Relaxed point defects in KRbAgSeCl (Cmc21)

Each is one defect in a periodic cell, named by the atoms that it adds and removes. Nearby atoms may have rearranged, and its site needn't be the most stable one. Unless it was free, the lattice is the bulk crystal's, which may come from another functional.

One Cl vacancy (Ag20Cl19K20Rb20Se20, charge +1), relaxed in r2SCAN+rVV10:
99
Lattice="0 0 -15.8345 11.1176 8.6574 -7.9173 11.1176 -8.6574 -7.9173" pbc="T T T"
K 17.769 -2.244 -27.703
Rb 19.856 1.754 -27.651
Ag 15.557 -4.421 -26.441
Cl 17.754 0.062 -25.799
Se 13.331 -4.349 -25.07
Se 15.555 4.285 -25.074
Rb 20.001 -1.632 -23.854
Rb 15.562 -1.63 -23.832
K 13.33 2.213 -23.744
K 17.776 2.229 -23.736
Ag 13.339 -4.265 -22.472
Ag 11.114 4.403 -22.507
Ag 15.567 4.382 -22.468
Cl 17.826 -0.082 -21.851
Cl 8.918 -0.095 -21.848
Cl 13.317 -0.097 -21.849
Se 11.116 -4.505 -21.1
Se 15.569 -4.31 -21.118
Se 8.9 4.366 -21.129
Se 13.327 4.369 -21.129
Rb 6.667 1.594 -19.886
Rb 11.115 1.6 -19.864
Rb 15.565 1.594 -19.889
Rb 20.012 1.606 -19.868
K 8.922 -2.26 -19.789
K 13.306 -2.258 -19.79
K 17.782 -2.249 -19.804
K 11.112 6.35 -19.776
Ag 6.652 -4.378 -18.508
Ag 11.118 -4.438 -18.494
Ag 15.577 -4.377 -18.511
Ag 8.877 4.23 -18.523
Ag 13.348 4.225 -18.524
Cl 11.117 -8.52 -18.1
Cl 4.453 0.054 -17.892
Cl 8.872 0.052 -17.89
Cl 13.359 0.053 -17.889
Cl 17.776 0.058 -17.895
Se 6.662 4.313 -17.166
Se 11.113 4.337 -17.173
Se 15.562 4.311 -17.165
Se 8.884 -4.336 -17.149
Se 13.348 -4.335 -17.148
Rb 2.347 -1.773 -16.063
Rb 19.883 -1.772 -16.065
Rb 6.662 -1.627 -15.904
Rb 11.116 -1.634 -15.919
Rb 15.569 -1.626 -15.905
K 11.116 -6.451 -15.844
K 4.46 2.236 -15.836
K 8.902 2.231 -15.84
K 13.323 2.23 -15.835
K 17.769 2.235 -15.837
Ag 8.894 -4.265 -14.554
Ag 13.339 -4.262 -14.554
Ag 6.678 4.41 -14.573
Ag 11.113 4.417 -14.569
Ag 15.552 4.406 -14.571
Cl 4.183 -0.075 -13.935
Cl 8.869 -0.083 -13.938
Cl 13.366 -0.087 -13.937
Cl 18.056 -0.075 -13.935
Cl 11.117 8.567 -13.937
Se 11.115 -4.36 -13.203
Se 6.669 -4.328 -13.197
Se 15.561 -4.326 -13.198
Se 8.893 4.325 -13.212
Se 13.334 4.324 -13.21
Rb 6.672 1.609 -11.978
Rb 11.116 1.601 -11.975
Rb 15.561 1.608 -11.98
K 4.458 -2.245 -11.867
K 8.897 -2.249 -11.873
K 13.33 -2.25 -11.872
K 11.114 6.41 -11.867
Rb 2.38 1.751 -11.817
Ag 6.67 -4.425 -10.604
Ag 11.114 -4.411 -10.615
Ag 8.883 4.198 -10.63
Ag 13.344 4.198 -10.627
Cl 4.484 0.061 -9.962
Cl 8.878 0.068 -9.984
Cl 13.355 0.071 -9.986
Cl 11.116 8.618 -9.773
Se 11.112 4.289 -9.262
Se 8.896 -4.349 -9.235
Se 6.672 4.284 -9.242
Rb 2.232 -1.633 -8.019
Rb 6.67 -1.631 -7.995
Rb 11.116 -1.619 -8.041
K 11.115 -6.384 -7.937
K 4.453 2.227 -7.898
K 8.898 2.213 -7.912
Ag 8.892 -4.269 -6.636
Ag 6.664 4.383 -6.636
Cl 4.408 -0.084 -6.013
Se 6.66 -4.312 -5.282
K 4.445 -2.253 -3.969
Rb 2.218 1.606 -4.032
